Relaxed structures from a DFT study of N at the coincidence interface of Mo(110) with TiN(001)

They can include metastable forms and reference structures, such as a clean host or a free molecule. Learned potentials proposed many of the starting structures, and made any amorphous part.

A slab (Mo69N41Ti40), relaxed in r2SCAN with the first 32 atoms held:
150
Lattice="8.1857 0 0 1.819 10.29 0 0 0 33.25" pbc="T T F"
N 4.089 0.005 12.863
N 6.086 2.062 12.922
N 3.911 8.238 12.922
N 8.182 0.005 13.041
Ti 6.168 0.064 13.035
Ti 4.034 2.011 12.991
Ti 6.02 4.098 13.034
Ti 3.977 6.202 13.034
Ti 5.963 8.289 12.991
Ti 3.829 10.236 13.035
N 2.019 2.01 13.082
Ti 8.172 2.113 13.133
N 4.009 4.092 13.115
N 8.086 4.113 13.121
Ti 1.993 4.152 13.093
Ti 8.005 6.148 13.093
N 1.911 6.187 13.121
N 5.988 6.208 13.115
Ti 1.825 8.187 13.133
N 7.979 8.29 13.082
Mo 4.084 3.924 15.32
Mo 5.913 6.376 15.32
Mo 2.296 1.404 15.428
Mo 7.701 8.896 15.428
Mo 7.676 1.217 15.636
Mo 5.024 1.285 15.592
Mo 6.889 3.854 15.612
Mo 3.108 6.446 15.612
Mo 4.973 9.015 15.592
Mo 2.321 9.083 15.636
Mo 1.295 3.851 15.683
Mo 8.702 6.449 15.683
N 2.042 0.005 6.498
N 6.136 0.005 6.498
N 4.043 2.067 6.505
N 8.138 2.067 6.509
N 1.952 4.123 6.532
N 6.045 4.124 6.524
N 3.952 6.176 6.523
N 8.045 6.177 6.532
N 1.859 8.233 6.509
N 5.954 8.233 6.505
Ti 4.089 0.005 6.669
Ti 8.182 0.005 6.69
Ti 1.997 2.068 6.702
Ti 6.091 2.07 6.685
Ti 3.998 4.125 6.712
Ti 8.091 4.125 6.714
Ti 1.906 6.175 6.714
Ti 5.999 6.176 6.712
Ti 3.906 8.23 6.685
Ti 8 8.232 6.702
Ti 2.038 0.005 8.713
N 4.089 0.005 8.676
Ti 6.14 0.005 8.713
N 8.182 0.005 8.716
N 1.997 2.065 8.735
Ti 4.042 2.066 8.722
N 6.092 2.065 8.7
Ti 8.14 2.064 8.722
Ti 1.953 4.121 8.746
Ti 6.044 4.125 8.739
N 8.092 4.122 8.746
N 1.906 6.178 8.746
Ti 3.953 6.175 8.739
Ti 8.045 6.179 8.746
Ti 1.857 8.236 8.722
N 3.905 8.235 8.701
Ti 5.956 8.234 8.722
N 8.001 8.235 8.735
N 3.998 4.122 8.751
N 6 6.178 8.751
Ti 4.089 0.005 10.83
Ti 6.102 2.06 10.843
Ti 3.895 8.24 10.843
N 2.038 0.005 10.871
N 6.14 0.005 10.871
Ti 8.182 0.005 10.861
Ti 1.989 2.057 10.878
N 4.042 2.064 10.872
N 8.141 2.062 10.904
N 1.951 4.12 10.931
Ti 3.995 4.117 10.909
N 6.047 4.125 10.903
Ti 8.098 4.114 10.885
Ti 1.9 6.187 10.885
N 3.951 6.176 10.903
Ti 6.003 6.183 10.908
N 8.047 6.18 10.931
N 1.856 8.238 10.904
N 5.956 8.236 10.872
Ti 8.008 8.243 10.879
Mo 4.089 0.007 17.675
Mo 3.177 2.607 17.736
Mo 5.882 2.583 17.71
Mo 5 5.152 17.713
Mo 4.118 7.72 17.716
Mo 6.823 7.699 17.725
Mo 1.367 0.046 17.774
Mo 0.459 2.554 17.792
Mo 2.303 5.145 17.769
Mo 7.698 5.158 17.771
Mo 9.539 7.747 17.791
Mo 8.631 10.257 17.777
Mo 2.293 1.289 19.97
Mo 5.005 1.294 19.98
Mo 7.714 1.303 19.98
Mo 1.354 3.868 19.993
Mo 4.107 3.858 19.963
Mo 6.813 3.87 19.98
Mo 3.188 6.43 19.973
Mo 5.906 6.441 19.98
Mo 8.638 6.444 19.976
Mo 2.286 9.013 19.985
Mo 5.01 9.009 19.962
Mo 7.709 9.019 19.971
Mo 1.36 0.009 22.195
Mo 4.097 0.012 22.217
Mo 6.822 0.003 22.216
Mo 3.182 2.589 22.187
Mo 5.907 2.576 22.225
Mo 8.635 2.574 22.196
Mo 7.714 5.141 22.226
Mo 2.284 5.157 22.185
Mo 5.011 5.154 22.211
Mo 4.106 7.742 22.2
Mo 6.83 7.735 22.222
Mo 9.54 7.722 22.188
Mo 2.285 1.271 24.402
Mo 4.972 1.291 24.439
Mo 1.378 3.872 24.407
Mo 4.122 3.866 24.44
Mo 5.895 6.45 24.445
Mo 3.191 6.451 24.408
Mo 8.627 6.471 24.439
Mo 2.289 9.008 24.404
Mo 5.02 8.995 24.449
Mo 7.71 1.301 24.458
Mo 6.834 3.858 24.503
Mo 7.728 9.033 24.464
Mo 3.232 2.459 26.394
Mo 1.288 0.01 26.549
Mo 4.941 5.184 26.517
Mo 7.602 5.372 26.544
Mo 4.001 7.635 26.487
Mo 1.434 7.759 26.49
Mo 8.853 10.267 26.514
Mo 0.653 2.63 26.578
Mo 2.234 5.084 26.59
N 8.863 4.275 27.587

A slab (Mo70N41Ti40), relaxed in r2SCAN with the first 32 atoms held:
151
Lattice="8.1857 0 0 1.819 10.29 0 0 0 33.25" pbc="T T F"
N 4.089 0.005 12.863
N 6.086 2.062 12.922
N 3.911 8.238 12.922
N 8.182 0.005 13.041
Ti 6.168 0.064 13.035
Ti 4.034 2.011 12.991
Ti 6.02 4.098 13.034
Ti 3.977 6.202 13.034
Ti 5.963 8.289 12.991
Ti 3.829 10.236 13.035
N 2.019 2.01 13.082
Ti 8.172 2.113 13.133
N 4.009 4.092 13.115
N 8.086 4.113 13.121
Ti 1.993 4.152 13.093
Ti 8.005 6.148 13.093
N 1.911 6.187 13.121
N 5.988 6.208 13.115
Ti 1.825 8.187 13.133
N 7.979 8.29 13.082
Mo 4.084 3.924 15.32
Mo 5.913 6.376 15.32
Mo 2.296 1.404 15.428
Mo 7.701 8.896 15.428
Mo 7.676 1.217 15.636
Mo 5.024 1.285 15.592
Mo 6.889 3.854 15.612
Mo 3.108 6.446 15.612
Mo 4.973 9.015 15.592
Mo 2.321 9.083 15.636
Mo 1.295 3.851 15.683
Mo 8.702 6.449 15.683
N 5.499 4.657 5.34
N 6.12 4.054 6.447
N 2.05 0.007 6.503
N 8.159 2.049 6.521
N 4.064 2.063 6.516
N 1.978 4.126 6.513
N 8.035 6.165 6.543
N 1.851 8.231 6.523
N 5.948 8.221 6.509
N 7.956 10.269 6.494
Ti 3.998 4.153 6.57
Ti 5.962 6.173 6.565
Ti 6.121 1.993 6.698
Ti 2.016 2.055 6.699
Ti 8.161 4.098 6.732
Ti 1.895 6.189 6.736
N 3.897 6.233 6.65
Ti 3.894 8.244 6.711
Ti 7.996 8.228 6.698
Ti 1.83 10.284 6.698
Ti 5.903 10.288 6.675
Ti 2.044 0.011 8.725
N 4.091 0.004 8.678
Ti 6.14 0.008 8.709
N 8.185 0.003 8.723
N 2.005 2.067 8.733
Ti 4.052 2.076 8.717
N 6.097 2.066 8.707
Ti 8.142 2.066 8.726
Ti 1.953 4.121 8.746
N 3.999 4.124 8.716
Ti 6.038 4.135 8.716
N 5.992 6.176 8.717
Ti 8.021 6.17 8.749
Ti 1.85 8.232 8.74
N 3.9 8.237 8.715
Ti 5.952 8.223 8.734
N 7.996 8.231 8.73
N 8.091 4.119 8.752
N 1.9 6.178 8.754
Ti 3.961 6.17 8.764
Ti 4.09 0.005 10.827
Ti 6.098 2.062 10.83
Ti 3.894 8.241 10.844
N 2.039 0.006 10.877
N 6.141 0.003 10.872
Ti 8.182 0.004 10.865
Ti 1.995 2.058 10.876
N 4.043 2.065 10.87
N 8.143 2.062 10.904
N 1.954 4.119 10.931
Ti 3.995 4.116 10.931
N 6.043 4.125 10.884
Ti 8.097 4.116 10.859
Ti 1.897 6.187 10.88
N 3.95 6.174 10.911
Ti 6.002 6.18 10.928
N 8.044 6.179 10.934
N 1.854 8.238 10.913
N 5.954 8.234 10.873
Ti 8.005 8.238 10.874
Mo 4.089 0.005 17.676
Mo 3.177 2.599 17.726
Mo 5.879 2.579 17.712
Mo 4.999 5.149 17.711
Mo 4.118 7.72 17.71
Mo 6.821 7.7 17.726
Mo 1.367 0.044 17.778
Mo 0.46 2.55 17.789
Mo 2.304 5.143 17.766
Mo 7.693 5.156 17.767
Mo 9.537 7.748 17.789
Mo 8.63 10.254 17.778
Mo 2.294 1.28 19.977
Mo 4.994 1.293 19.978
Mo 7.707 1.288 19.986
Mo 1.357 3.855 19.975
Mo 4.101 3.858 19.971
Mo 6.817 3.864 19.973
Mo 3.18 6.434 19.972
Mo 5.895 6.44 19.971
Mo 8.64 6.442 19.975
Mo 2.29 9.009 19.986
Mo 5.003 9.005 19.978
Mo 7.702 9.018 19.977
Mo 1.354 0.008 22.209
Mo 4.088 0.003 22.25
Mo 0.461 2.576 22.198
Mo 3.174 2.583 22.21
Mo 5.882 2.554 22.21
Mo 4.998 5.148 22.195
Mo 7.718 5.137 22.183
Mo 2.277 5.16 22.184
Mo 4.113 7.742 22.21
Mo 6.821 7.714 22.209
Mo 9.534 7.721 22.198
Mo 8.641 10.288 22.209
Mo 2.281 1.269 24.448
Mo 7.691 1.311 24.428
Mo 1.338 3.864 24.418
Mo 4.104 3.854 24.437
Mo 6.824 3.873 24.382
Mo 3.171 6.422 24.383
Mo 5.891 6.442 24.436
Mo 8.657 6.431 24.418
Mo 2.304 8.984 24.429
Mo 7.713 9.026 24.448
Mo 4.99 1.311 24.473
Mo 5.005 8.985 24.472
Mo 3.042 2.572 26.509
Mo 8.607 2.613 26.515
Mo 1.386 7.682 26.514
Mo 6.951 7.72 26.509
Mo 1.162 0.106 26.578
Mo 2.331 5.085 26.56
Mo 7.662 5.208 26.559
Mo 8.829 10.19 26.577
Mo 5.408 4.008 26.749
Mo 4.588 6.277 26.749

A slab (Mo70N41Ti40), relaxed in r2SCAN with the first 32 atoms held:
151
Lattice="8.1857 0 0 1.819 10.29 0 0 0 33.25" pbc="T T F"
N 4.089 0.005 12.863
N 6.086 2.062 12.922
N 3.911 8.238 12.922
N 8.182 0.005 13.041
Ti 6.168 0.064 13.035
Ti 4.034 2.011 12.991
Ti 6.02 4.098 13.034
Ti 3.977 6.202 13.034
Ti 5.963 8.289 12.991
Ti 3.829 10.236 13.035
N 2.019 2.01 13.082
Ti 8.172 2.113 13.133
N 4.009 4.092 13.115
N 8.086 4.113 13.121
Ti 1.993 4.152 13.093
Ti 8.005 6.148 13.093
N 1.911 6.187 13.121
N 5.988 6.208 13.115
Ti 1.825 8.187 13.133
N 7.979 8.29 13.082
Mo 4.084 3.924 15.32
Mo 5.913 6.376 15.32
Mo 2.296 1.404 15.428
Mo 7.701 8.896 15.428
Mo 7.676 1.217 15.636
Mo 5.024 1.285 15.592
Mo 6.889 3.854 15.612
Mo 3.108 6.446 15.612
Mo 4.973 9.015 15.592
Mo 2.321 9.083 15.636
Mo 1.295 3.851 15.683
Mo 8.702 6.449 15.683
N 5.46 7.709 5.333
N 2.062 0.009 6.503
N 6.154 0.019 6.507
N 4.045 2.083 6.498
N 8.142 2.074 6.512
N 1.941 4.123 6.545
N 6.04 4.138 6.527
N 8.037 6.189 6.542
N 1.891 8.228 6.488
N 6.026 8.295 6.472
N 3.904 6.123 6.649
Ti 5.965 6.182 6.559
Ti 3.909 8.2 6.555
Ti 0.017 0.016 6.686
Ti 4.108 0.08 6.681
Ti 1.99 2.075 6.706
Ti 6.108 2.077 6.691
Ti 3.985 4.108 6.731
Ti 8.085 4.133 6.714
Ti 1.899 6.16 6.734
Ti 8.075 8.252 6.721
N 0.004 0.006 8.713
N 4.096 -0.001 8.685
Ti 6.141 0.004 8.709
N 1.999 2.061 8.738
Ti 4.047 2.054 8.723
N 6.094 2.071 8.705
Ti 8.139 2.067 8.723
N 8.086 4.126 8.744
N 5.993 6.18 8.718
Ti 8.021 6.184 8.746
Ti 1.857 8.234 8.724
N 3.907 8.233 8.671
Ti 5.952 8.223 8.714
N 8.001 8.236 8.74
Ti 3.87 10.281 8.705
Ti 1.947 4.12 8.761
N 3.992 4.122 8.76
Ti 6.039 4.137 8.753
N 1.901 6.177 8.755
Ti 3.961 6.186 8.761
Ti 4.085 0.006 10.821
Ti 6.106 2.061 10.841
Ti 0.003 0.005 10.86
N 2.039 0.005 10.87
N 6.143 0.006 10.87
Ti 1.986 2.058 10.879
N 4.042 2.066 10.876
N 8.142 2.063 10.905
N 1.948 4.12 10.938
Ti 3.992 4.117 10.911
N 6.043 4.127 10.903
Ti 8.095 4.117 10.876
Ti 1.897 6.186 10.883
N 3.951 6.176 10.911
Ti 6.001 6.184 10.934
N 8.044 6.183 10.935
N 1.859 8.238 10.906
Ti 3.891 8.241 10.857
N 5.95 8.236 10.851
Ti 8.01 8.244 10.857
Mo 4.089 0.006 17.676
Mo 3.177 2.6 17.726
Mo 5.88 2.58 17.711
Mo 4.999 5.15 17.711
Mo 4.119 7.721 17.711
Mo 6.821 7.701 17.727
Mo 1.367 0.045 17.779
Mo 0.46 2.552 17.789
Mo 2.304 5.144 17.766
Mo 7.694 5.158 17.767
Mo 9.538 7.75 17.789
Mo 8.631 10.256 17.778
Mo 2.295 1.282 19.977
Mo 4.995 1.295 19.978
Mo 7.707 1.291 19.986
Mo 1.358 3.858 19.975
Mo 4.102 3.861 19.971
Mo 6.818 3.866 19.973
Mo 3.181 6.436 19.973
Mo 5.896 6.442 19.971
Mo 8.641 6.445 19.975
Mo 2.291 9.011 19.986
Mo 5.004 9.007 19.978
Mo 7.704 9.02 19.977
Mo 1.356 0.012 22.209
Mo 4.09 0.006 22.25
Mo 6.824 0.002 22.209
Mo 0.463 2.579 22.198
Mo 3.176 2.586 22.209
Mo 5.885 2.558 22.21
Mo 7.72 5.14 22.183
Mo 2.279 5.164 22.183
Mo 5 5.152 22.195
Mo 4.115 7.745 22.211
Mo 6.823 7.717 22.21
Mo 9.537 7.725 22.198
Mo 2.284 1.274 24.447
Mo 7.694 1.316 24.428
Mo 1.34 3.868 24.418
Mo 4.106 3.858 24.435
Mo 6.826 3.877 24.382
Mo 3.174 6.426 24.383
Mo 5.893 6.446 24.438
Mo 8.659 6.436 24.418
Mo 2.306 8.989 24.428
Mo 7.716 9.031 24.449
Mo 4.992 1.315 24.473
Mo 5.007 8.989 24.472
Mo 3.048 2.579 26.506
Mo 8.611 2.618 26.513
Mo 1.388 7.687 26.516
Mo 6.958 7.725 26.512
Mo 1.169 0.11 26.576
Mo 2.336 5.091 26.559
Mo 7.667 5.214 26.56
Mo 8.834 10.196 26.578
Mo 5.412 4.016 26.747
Mo 4.593 6.285 26.751
